Relaxed structures from a DFT study of SiPh(OMe)3 adsorbed on α-cristobalite SiO2(101) with 2.4 OSiMe3 and 2.4 OH per nm²

They can include metastable forms and reference structures, such as a clean host or a free molecule. Learned potentials proposed many of the starting structures, and made any amorphous part.

A slab (C21H62O67Si37), relaxed in r2SCAN+rVV10 with the first 40 atoms held:
187
Lattice="12.8567 0 0 -2.0524 12.6918 0 0 0 36" pbc="T T F"
H 7.08 2.814 5
H 3.353 5.987 5
H -0.375 9.16 5
H 8.755 12.333 5
H 1.73 0.184 5.474
H 10.859 3.357 5.474
H 7.132 6.53 5.474
H 3.405 9.703 5.474
O 5.86 1.102 6.332
O 2.133 4.275 6.332
O 11.262 7.448 6.332
O 7.535 10.621 6.332
Si 6.589 2.542 6.355
Si 2.862 5.715 6.355
Si -0.866 8.888 6.355
Si 8.264 12.061 6.355
Si 2.254 0.294 6.843
O 9.267 0.518 6.773
Si 11.383 3.467 6.843
O 5.539 3.691 6.773
Si 7.656 6.64 6.843
O 1.812 6.864 6.773
Si 3.929 9.813 6.843
O 10.941 10.037 6.773
O 0 2.816 6.898
O 9.129 5.989 6.898
O 5.402 9.162 6.898
O 1.675 12.335 6.898
Si 5.232 0.017 7.345
O 2.383 1.84 7.29
Si 1.505 3.19 7.345
O 11.512 5.013 7.29
Si 10.634 6.363 7.345
O 7.785 8.186 7.29
Si 6.907 9.536 7.345
O 4.058 11.358 7.29
O 7.806 2.577 7.414
O 4.078 5.75 7.414
O 0.351 8.923 7.414
O 9.48 12.096 7.414
Si 9.104 1.724 7.833
Si 5.376 4.893 7.847
Si 1.647 8.067 7.841
O 10.411 2.671 7.866
O 6.682 5.846 7.865
O 2.957 9.012 7.867
Si 10.781 11.234 7.857
O -0.774 12.191 7.865
O 5.26 0.626 8.838
O 1.56 3.809 8.838
O 10.674 7 8.831
O 6.912 10.155 8.849
O 8.877 1.137 9.31
O 5.179 4.311 9.338
O 1.407 7.479 9.322
O 10.617 10.636 9.352
O 9.569 5.079 10.202
Si 4.812 0.201 10.332
O 0.498 1.878 10.253
Si 1.126 3.365 10.326
Si 10.23 6.552 10.316
O 5.822 8.246 10.257
Si 6.472 9.724 10.344
O 2.114 11.41 10.269
O 11.091 0.611 10.655
O 3.595 6.906 10.674
Si 9.592 1.185 10.752
O 7.348 3.785 10.769
Si 5.839 4.35 10.812
Si 2.1 7.507 10.777
O 3.723 1.261 10.868
O -0.007 4.378 10.875
O 9.133 7.581 10.901
O -0.115 10.104 10.893
Si -1.621 10.682 10.851
O 5.375 10.735 10.973
O 6.104 0.268 11.298
Si 12.554 0.91 11.276
O 9.665 2.693 11.341
O 2.376 3.444 11.339
Si 8.855 4.088 11.267
O 11.502 6.568 11.305
Si 5.057 7.24 11.27
O 7.743 9.758 11.336
O 5.896 5.866 11.399
O 2.196 9.008 11.377
Si 1.405 10.432 11.353
O -1.581 12.197 11.416
O 8.723 0.251 11.724
O 4.963 3.428 11.792
Si -0.109 5.68 11.826
O 1.235 6.579 11.769
O 10.318 9.773 11.822
Si 5.297 12.099 11.849
Si 3.615 2.533 11.857
Si 8.979 8.87 11.873
O 12.481 1.547 12.766
O 8.918 4.726 12.759
O 4.969 7.881 12.765
H 4.511 8.725 12.831
O 1.551 11.193 12.758
H 12.165 2.451 12.869
H 8.398 5.519 12.922
O -0.318 5.193 13.346
O 3.38 2.055 13.366
H 7.582 2.259 13.359
O 8.706 8.368 13.37
O 5.13 11.8 13.424
H -0.186 8.22 13.52
H 1.165 10.954 13.618
H 10.957 7.855 13.7
H 5.978 1.853 13.966
H 3.567 5.059 14.042
H 6.553 6.253 14.03
H -0.797 12.193 14.041
C 7.039 1.857 14.218
C -0.939 7.823 14.209
H 6.134 9.719 14.223
H 7.934 12.054 14.249
H 9.921 1.113 14.352
H 0.811 3.451 14.548
Si 7.653 0.151 14.649
H 5.049 4.283 14.598
H 2.056 8.868 14.574
H -1.596 10.706 14.611
Si -0.468 6.107 14.736
C 9.524 0.193 14.786
C 3.986 4.414 14.819
Si 7.966 8.136 14.833
H 3.372 10.051 14.777
Si 3.169 2.74 14.863
C 7.208 6.436 14.885
H 1.965 6.451 14.941
C -0.921 11.518 14.889
H 7.194 2.554 15.047
H 7.942 5.631 14.954
H 0.926 1.778 15.078
H -0.984 8.482 15.074
C 6.672 9.43 15.123
C 1.344 2.777 15.218
O 0.371 10.989 15.223
H 10.164 5.159 15.276
C 2.821 9.239 15.261
H 3.506 8.422 15.49
H 7.129 10.327 15.542
C 1.156 6.227 15.638
H -1.346 12.078 15.726
H 9.854 0.146 15.828
H 3.903 4.942 15.772
C 11.138 5.195 15.769
H 6.577 6.364 15.776
H 5.941 9.062 15.849
H 3.757 0.6 15.892
H 11.48 4.164 15.896
C 3.976 1.645 16.123
H 3.727 12.106 16.074
H 5.058 1.763 16.157
H 1.15 3.083 16.25
H 1.422 5.322 16.181
H 9.977 7.535 16.194
C 9.215 8.311 16.203
H 9.722 9.278 16.168
C 4.803 12.222 16.21
H 1.104 7.054 16.353
O 2.253 9.703 16.485
H 5.207 11.259 16.524
Si 0.791 10.372 16.686
H 11.014 5.628 16.764
H 7.006 0.245 17.024
H 3.583 1.846 17.123
O -0.412 9.329 17.059
H 8.684 8.25 17.159
C 0.924 11.607 18.058
H -1.189 12.057 18.072
C -0.58 8.687 18.315
H 3.042 11.391 18.338
H 0.11 7.844 18.413
H 11.252 8.317 18.365
C -0.219 12.286 18.503
C 2.148 11.907 18.666
H -0.41 9.382 19.143
C 1.915 0.561 19.497
C 4.283 0.171 19.67
H 1.022 1.085 19.817
H 5.241 0.391 20.129
C 3.143 0.852 20.08
H 3.21 1.606 20.856

A slab (C21H62O67Si37), relaxed in r2SCAN+rVV10 with the first 40 atoms held:
187
Lattice="12.8567 0 0 -2.0524 12.6918 0 0 0 36" pbc="T T F"
H 7.08 2.814 5
H 3.353 5.987 5
H -0.375 9.16 5
H 8.755 12.333 5
H 1.73 0.184 5.474
H 10.859 3.357 5.474
H 7.132 6.53 5.474
H 3.405 9.703 5.474
O 5.86 1.102 6.332
O 2.133 4.275 6.332
O 11.262 7.448 6.332
O 7.535 10.621 6.332
Si 6.589 2.542 6.355
Si 2.862 5.715 6.355
Si -0.866 8.888 6.355
Si 8.264 12.061 6.355
Si 2.254 0.294 6.843
O 9.267 0.518 6.773
Si 11.383 3.467 6.843
O 5.539 3.691 6.773
Si 7.656 6.64 6.843
O 1.812 6.864 6.773
Si 3.929 9.813 6.843
O 10.941 10.037 6.773
O 0 2.816 6.898
O 9.129 5.989 6.898
O 5.402 9.162 6.898
O 1.675 12.335 6.898
Si 5.232 0.017 7.345
O 2.383 1.84 7.29
Si 1.505 3.19 7.345
O 11.512 5.013 7.29
Si 10.634 6.363 7.345
O 7.785 8.186 7.29
Si 6.907 9.536 7.345
O 4.058 11.358 7.29
O 7.806 2.577 7.414
O 4.078 5.75 7.414
O 0.351 8.923 7.414
O 9.48 12.096 7.414
Si 9.103 1.723 7.834
Si 5.377 4.892 7.847
Si 1.648 8.068 7.841
O 10.411 2.67 7.867
O 6.681 5.845 7.866
O 2.957 9.015 7.866
Si 10.779 11.234 7.855
O -0.774 12.19 7.865
O 5.269 0.648 8.831
O 1.545 3.797 8.848
O 10.671 6.997 8.831
O 6.927 10.147 8.849
O 8.871 1.126 9.308
O 5.181 4.3 9.335
O 1.427 7.484 9.326
O 10.595 10.637 9.345
O 9.583 5.072 10.216
O 2.12 11.406 10.217
Si 4.829 0.191 10.312
O 0.475 1.884 10.278
Si 1.118 3.365 10.345
Si 10.232 6.552 10.318
O 5.857 8.227 10.268
Si 6.496 9.711 10.345
O 11.082 0.575 10.643
Si 9.589 1.166 10.749
O 3.615 6.926 10.694
O 7.359 3.765 10.757
Si 5.848 4.325 10.807
Si 2.119 7.521 10.783
O -0.111 10.11 10.819
Si -1.625 10.67 10.835
O 3.715 1.203 10.896
O 0.01 4.387 10.926
O 9.127 7.575 10.898
O 5.39 10.727 10.948
O 6.104 0.243 11.295
Si 12.537 0.888 11.278
O 9.68 2.676 11.327
O 2.386 3.411 11.344
Si 8.864 4.069 11.266
O 11.512 6.589 11.296
Si 5.088 7.228 11.285
O 7.761 9.761 11.342
Si 1.4 10.432 11.299
O 5.897 5.834 11.4
O 2.201 9.028 11.374
O -1.57 12.186 11.406
O 8.718 0.248 11.736
O 4.974 3.382 11.775
Si -0.103 5.715 11.847
O 1.251 6.597 11.77
O 10.336 9.752 11.813
Si 5.304 12.075 11.845
Si 3.62 2.501 11.86
Si 8.989 8.858 11.88
O 12.434 1.5 12.777
O 8.919 4.679 12.768
O 5.04 7.843 12.787
O 1.484 11.088 12.781
H 12.102 2.396 12.89
H 8.427 5.485 12.95
H 4.642 8.711 12.909
H 1.27 12.019 12.901
O 3.393 1.985 13.367
O -0.325 5.293 13.38
O 8.713 8.345 13.371
O 5.107 11.725 13.399
H 7.541 2.154 13.531
H -0.107 8.37 13.576
H 11.04 8.018 13.84
H -0.905 11.727 13.84
H 5.857 1.778 13.902
H 3.697 5.01 14.002
H 6.69 6.136 14.184
H 9.761 0.508 14.307
C 6.874 1.741 14.293
C -0.828 7.956 14.288
H 6.461 9.981 14.278
H 0.869 3.557 14.396
H 5.139 4.158 14.556
Si 7.397 0.009 14.738
H 2.096 6.675 14.738
C 4.087 4.346 14.779
Si -0.328 6.235 14.763
Si 3.164 2.728 14.852
Si 8.011 8.121 14.857
C -1.003 11.659 14.917
H 9.962 12.666 14.936
H 0.877 1.908 15.032
H 8.176 5.608 15.016
C 7.394 6.368 14.989
C 1.338 2.893 15.121
H 5.632 8.7 15.149
C 6.563 9.265 15.093
C 9.212 0.094 15.157
H 6.931 2.405 15.161
H -0.816 8.61 15.162
H 0.861 10.64 15.178
H 7.603 11.823 15.409
H 10.353 5.321 15.496
C 1.372 6.372 15.499
C 10.722 12.18 15.534
H 4.036 4.886 15.727
C -0.012 11.049 15.675
H 3.282 11.838 15.772
C 11.357 5.369 15.921
H 6.829 6.277 15.923
H 9.364 0.768 16.005
H 1.732 5.46 15.97
H 6.673 9.83 16.021
H 1.126 3.271 16.125
H 11.696 4.342 16.081
H 9.717 9.463 16.057
C 4.326 11.926 16.08
H 3.382 0.664 16.203
H 4.919 1.542 16.177
C 3.837 1.658 16.211
H 1.351 7.169 16.247
H 10.078 7.74 16.195
C 9.272 8.472 16.18
H 4.687 10.917 16.28
H 3.701 8.043 16.757
H 11.296 5.857 16.896
C 10.577 12.079 16.913
H 4.349 12.484 17.018
O 2.14 9.303 17.132
C -0.138 10.939 17.066
H 3.583 2.122 17.169
H 8.778 8.448 17.156
H 9.69 12.477 17.395
C 3.305 8.627 17.588
C -1.292 11.459 17.67
H 4.061 9.341 17.921
Si 1.182 10.179 18.113
H -1.188 8.516 18.331
H 3.069 7.949 18.415
H 0.161 7.37 18.511
H -1.424 11.37 18.745
O 2.122 11.266 18.879
C -0.376 8.194 18.992
H 2.948 0.2 19.296
O 0.505 9.267 19.294
C 1.616 12.23 19.788
H -0.805 7.834 19.927
H 4.505 0.138 20.146
H 1.132 11.749 20.643

A slab (C21H62O67Si37), relaxed in r2SCAN+rVV10 with the first 40 atoms held:
187
Lattice="12.8567 0 0 -2.0524 12.6918 0 0 0 36" pbc="T T F"
H 7.08 2.814 5
H 3.353 5.987 5
H -0.375 9.16 5
H 8.755 12.333 5
H 1.73 0.184 5.474
H 10.859 3.357 5.474
H 7.132 6.53 5.474
H 3.405 9.703 5.474
O 5.86 1.102 6.332
O 2.133 4.275 6.332
O 11.262 7.448 6.332
O 7.535 10.621 6.332
Si 6.589 2.542 6.355
Si 2.862 5.715 6.355
Si -0.866 8.888 6.355
Si 8.264 12.061 6.355
Si 2.254 0.294 6.843
O 9.267 0.518 6.773
Si 11.383 3.467 6.843
O 5.539 3.691 6.773
Si 7.656 6.64 6.843
O 1.812 6.864 6.773
Si 3.929 9.813 6.843
O 10.941 10.037 6.773
O 0 2.816 6.898
O 9.129 5.989 6.898
O 5.402 9.162 6.898
O 1.675 12.335 6.898
Si 5.232 0.017 7.345
O 2.383 1.84 7.29
Si 1.505 3.19 7.345
O 11.512 5.013 7.29
Si 10.634 6.363 7.345
O 7.785 8.186 7.29
Si 6.907 9.536 7.345
O 4.058 11.358 7.29
O 7.806 2.577 7.414
O 4.078 5.75 7.414
O 0.351 8.923 7.414
O 9.48 12.096 7.414
Si 9.103 1.723 7.837
Si 1.651 8.064 7.843
Si 10.779 11.24 7.841
O 10.412 2.669 7.865
Si 5.375 4.888 7.851
O 6.681 5.842 7.866
O 2.953 9.02 7.865
O -0.772 12.191 7.865
O 5.254 0.654 8.832
O 1.565 3.81 8.839
O 10.671 6.99 8.835
O 6.914 10.145 8.854
O 8.876 1.146 9.321
O 5.18 4.276 9.334
O 1.467 7.445 9.319
O 10.577 10.644 9.324
O 0.521 1.851 10.215
O 9.562 5.053 10.202
Si 4.87 0.209 10.336
Si 1.13 3.344 10.32
Si 10.236 6.519 10.314
O 5.865 8.25 10.303
O 2.202 11.407 10.266
Si 6.522 9.724 10.371
O 11.107 0.602 10.608
O -0.061 10.136 10.684
Si 9.612 1.187 10.754
O 7.347 3.71 10.769
Si 5.845 4.309 10.808
O 3.654 6.899 10.753
Si 2.152 7.48 10.783
Si -1.577 10.668 10.777
O -0.004 4.343 10.889
O 9.131 7.524 10.925
O 3.759 1.206 10.957
O 5.456 10.755 11.018
Si 12.571 0.88 11.229
O 6.177 0.291 11.272
O 2.375 3.4 11.34
Si 8.844 4.068 11.272
O 11.515 6.545 11.294
Si 5.136 7.229 11.326
O 7.838 9.762 11.311
Si 1.426 10.398 11.268
O 9.686 2.691 11.36
O 5.95 5.824 11.367
O 2.2 8.99 11.351
O -1.551 12.171 11.388
O 1.262 6.544 11.749
O 10.437 9.697 11.743
O 8.78 0.261 11.763
O 4.947 3.421 11.817
Si -0.092 5.665 11.82
Si 9.062 8.854 11.844
Si 3.606 2.517 11.902
Si 5.348 12.117 11.879
O 12.484 1.523 12.716
H 12.13 2.413 12.81
O 8.862 4.736 12.756
H 8.567 5.65 12.83
O 5.136 7.929 12.771
O 1.413 10.982 12.78
H 1.005 11.839 12.926
H 7.434 2.292 13.311
O -0.315 5.209 13.345
O 3.325 2.06 13.412
O 8.859 8.402 13.377
O 5.114 11.891 13.457
H 5.138 7.43 13.61
H 0.254 8.218 13.696
H 11.356 8.066 13.8
H 5.807 2.011 13.923
H 6.02 5.13 13.949
H 9.499 11.464 13.921
C 6.864 1.962 14.182
H 6.538 10.24 14.211
H 9.828 0.689 14.254
C -0.569 7.879 14.333
H 0.88 3.404 14.546
H 10.853 10.467 14.454
H 2.9 8.127 14.556
H -0.296 12.226 14.562
Si 7.429 0.27 14.711
H 3.93 9.565 14.698
C 9.829 10.764 14.692
Si -0.327 6.082 14.766
Si 8.737 9.256 14.808
Si 2.727 1.782 14.934
H 2.135 5.906 14.876
H 0.262 1.81 14.974
H 7.056 2.686 14.978
C 6.127 5.466 14.98
C 6.946 9.653 15.033
C 9.236 0.434 15.136
H 6.39 8.716 15.07
H 1.399 12.057 15.056
C 1.045 2.537 15.185
H 7.175 5.719 15.167
O 5.299 6.62 15.166
H -0.552 8.506 15.228
C 3.223 8.924 15.228
C 0.489 12.64 15.202
H 10.214 5.383 15.27
H 2.353 9.512 15.522
H 5.819 4.659 15.646
C 1.325 5.937 15.61
H 9.847 11.307 15.641
H 7.612 12.232 15.584
C 11.178 5.303 15.777
H 9.349 1.254 15.852
H 11.404 4.239 15.892
H 6.766 10.183 15.97
H 3.347 12.303 15.981
H 4.923 2.149 16.072
H 3.898 3.595 16.146
C 3.899 2.503 16.186
H 0.943 2.859 16.225
H 1.423 5.052 16.236
H 1.499 6.811 16.244
H 8.755 7.218 16.216
H 10.351 7.971 16.208
C 9.282 8.174 16.214
C 4.421 12.31 16.171
H 0.159 12.482 16.233
O 3.825 8.403 16.417
H 4.719 11.285 16.403
Si 4.738 7.091 16.643
H 11.082 5.74 16.773
H 6.652 0.232 17.058
H 3.559 2.216 17.186
O 3.97 5.759 17.189
H 9.035 8.671 17.157
C 6.038 7.511 17.895
H 5.556 9.6 18.034
H 6.747 5.479 18.051
C 6.864 6.499 18.405
C 6.198 8.806 18.399
C 3.374 5.629 18.467
H 2.481 6.257 18.546
H 3.082 4.586 18.597
H 4.073 5.904 19.263
C 7.829 6.775 19.364
C 7.155 9.085 19.367
H 8.465 5.98 19.738
H 7.261 10.094 19.749
C 7.976 8.07 19.847
H 8.725 8.29 20.598

A slab (C21H62O67Si37), relaxed in r2SCAN+rVV10 with the first 40 atoms held:
187
Lattice="12.8567 0 0 -2.0524 12.6918 0 0 0 36" pbc="T T F"
H 7.08 2.814 5
H 3.353 5.987 5
H -0.375 9.16 5
H 8.755 12.333 5
H 1.73 0.184 5.474
H 10.859 3.357 5.474
H 7.132 6.53 5.474
H 3.405 9.703 5.474
O 5.86 1.102 6.332
O 2.133 4.275 6.332
O 11.262 7.448 6.332
O 7.535 10.621 6.332
Si 6.589 2.542 6.355
Si 2.862 5.715 6.355
Si -0.866 8.888 6.355
Si 8.264 12.061 6.355
Si 2.254 0.294 6.843
O 9.267 0.518 6.773
Si 11.383 3.467 6.843
O 5.539 3.691 6.773
Si 7.656 6.64 6.843
O 1.812 6.864 6.773
Si 3.929 9.813 6.843
O 10.941 10.037 6.773
O 0 2.816 6.898
O 9.129 5.989 6.898
O 5.402 9.162 6.898
O 1.675 12.335 6.898
Si 5.232 0.017 7.345
O 2.383 1.84 7.29
Si 1.505 3.19 7.345
O 11.512 5.013 7.29
Si 10.634 6.363 7.345
O 7.785 8.186 7.29
Si 6.907 9.536 7.345
O 4.058 11.358 7.29
O 7.806 2.577 7.414
O 4.078 5.75 7.414
O 0.351 8.923 7.414
O 9.48 12.096 7.414
Si 9.102 1.72 7.843
Si 1.65 8.07 7.831
Si 10.779 11.238 7.845
O 10.411 2.668 7.866
Si 5.375 4.888 7.854
O 6.681 5.843 7.866
O 2.957 9.017 7.865
O -0.773 12.191 7.865
O 5.283 0.649 8.835
O 1.5 3.809 8.847
O 10.675 6.985 8.835
O 6.952 10.136 8.85
O 8.879 1.135 9.328
O 5.18 4.288 9.343
O 1.429 7.468 9.304
O 10.59 10.638 9.33
O 9.629 5.017 10.218
O 2.209 11.365 10.182
Si 4.885 0.16 10.323
O 0.498 1.846 10.256
Si 1.118 3.337 10.346
Si 10.274 6.498 10.32
O 5.968 8.177 10.29
Si 6.579 9.671 10.352
O 3.679 6.935 10.602
O 11.09 0.584 10.651
O 7.362 3.748 10.748
Si 2.173 7.488 10.731
O -0.05 10.13 10.709
Si 9.587 1.154 10.778
Si 5.844 4.292 10.82
Si -1.572 10.652 10.788
O 9.161 7.487 10.942
O 3.766 1.142 10.951
O 0.021 4.31 11.035
O 5.463 10.661 10.971
Si 1.453 10.396 11.239
O 6.172 0.184 11.293
Si 12.556 0.861 11.266
O 2.426 3.381 11.281
Si 8.857 4.062 11.28
O 11.57 6.549 11.275
Si 5.125 7.207 11.276
O 2.236 8.988 11.34
O 7.874 9.735 11.313
O 9.646 2.652 11.396
O 5.887 5.793 11.429
O -1.557 12.154 11.403
O 1.336 6.524 11.702
O 8.757 0.197 11.768
O 4.983 3.336 11.796
O 10.459 9.665 11.752
Si 3.618 2.468 11.874
Si -0.045 5.703 11.867
Si 9.088 8.816 11.865
Si 5.355 12.005 11.869
O 1.514 11.037 12.728
O 12.491 1.486 12.763
O 8.876 4.723 12.759
O 5.007 7.824 12.772
H 12.093 2.356 12.865
H 8.681 5.658 12.879
H 4.66 8.716 12.874
H 0.998 11.831 12.897
O 3.288 2.031 13.377
O -0.231 5.455 13.446
O 8.857 8.353 13.385
H 0.462 8.548 13.41
O 5.147 11.588 13.406
H 7.223 1.912 13.565
H 5.529 1.507 13.817
H 8.68 11.446 13.761
H -1.217 8.302 13.896
H -0.799 12.438 13.96
H 2.637 6.714 14.072
H 0.901 3.541 14.206
H 5.198 4.373 14.248
H 6.681 5.341 14.225
C -0.18 8.209 14.225
H 10.297 10.862 14.176
C 6.509 1.502 14.289
C 9.261 10.915 14.521
H 6.216 9.65 14.553
Si 0.249 6.459 14.705
Si 2.503 1.724 14.808
H 10.416 3.978 14.828
C 5.822 5.048 14.835
Si 8.639 9.183 14.825
Si 4.984 12.492 14.804
C -0.177 12.662 14.829
H 8.938 3.009 14.902
H 0.608 11.91 14.922
C 2.097 6.354 14.95
H 9.416 0.421 15.094
H 6.474 2.192 15.134
C 1.075 2.891 15.062
H 5.243 5.94 15.09
H -0.025 8.899 15.059
H 0.154 2.336 15.25
H 2.444 5.342 15.165
H 6.513 8.027 15.187
C 6.831 9.07 15.243
H 2.796 11.456 15.316
H 9.247 11.518 15.43
C 9.608 3.648 15.48
H -0.826 12.551 15.703
C 6.593 12.659 15.72
H 2.386 6.988 15.794
C 3.754 11.549 15.833
H 1.265 3.529 15.927
O 6.234 4.358 16.015
O 8.93 4.811 15.955
H 10.697 8.516 16.046
H 4.133 10.538 16.006
H 11.119 5.929 16.087
H 6.975 11.711 16.098
H 4.508 1.224 16.181
C 3.708 1.964 16.201
H 4.167 2.955 16.179
C -0.657 5.905 16.227
H 9.403 7.316 16.243
C 9.623 8.382 16.173
H 10.022 3.075 16.316
H 6.638 9.424 16.259
H -0.379 4.889 16.511
H 8.48 0.629 16.577
H 3.585 12.012 16.807
Si 7.578 4.724 16.862
H -0.419 6.566 17.066
H 9.34 8.827 17.131
H 3.176 1.859 17.151
O 7.483 6.232 17.482
H 5.441 6.631 17.587
H 5.861 2.418 17.704
C 7.724 3.395 18.144
C 6.341 6.659 18.208
C 6.755 2.4 18.316
H 6.513 7.687 18.53
H 9.64 4.105 18.834
C 8.871 3.346 18.948
H 6.178 6.037 19.094
C 6.927 1.389 19.254
H 6.165 0.627 19.374
C 9.047 2.337 19.886
C 8.074 1.354 20.038
H 9.94 2.316 20.498
H 8.211 0.564 20.767

The free adsorbate (C9H14O3Si), relaxed in r2SCAN+rVV10:
27
C9H14O3Si
Si 0.122 -0.541 -0.789
C -0.949 1.124 1.223
C -0.903 2.054 2.255
C 0.323 2.53 2.703
C 1.499 2.075 2.118
C 1.45 1.15 1.084
C 0.225 0.658 0.616
H -1.912 0.75 0.888
H -1.821 2.403 2.712
H 0.362 3.253 3.51
H 2.456 2.443 2.47
H 2.371 0.795 0.634
C -1.17 -2.425 0.617
O -1.102 -1.599 -0.536
H -2.099 -2.994 0.57
H -0.329 -3.123 0.65
H -1.165 -1.829 1.535
C -1.433 0.779 -2.536
O -0.199 0.149 -2.229
H -1.597 1.652 -1.896
H -2.269 0.086 -2.415
H -1.393 1.111 -3.573
C 1.915 -2.137 -1.971
O 1.576 -1.26 -0.904
H 2.898 -2.557 -1.759
H 1.192 -2.953 -2.057
H 1.951 -1.596 -2.919
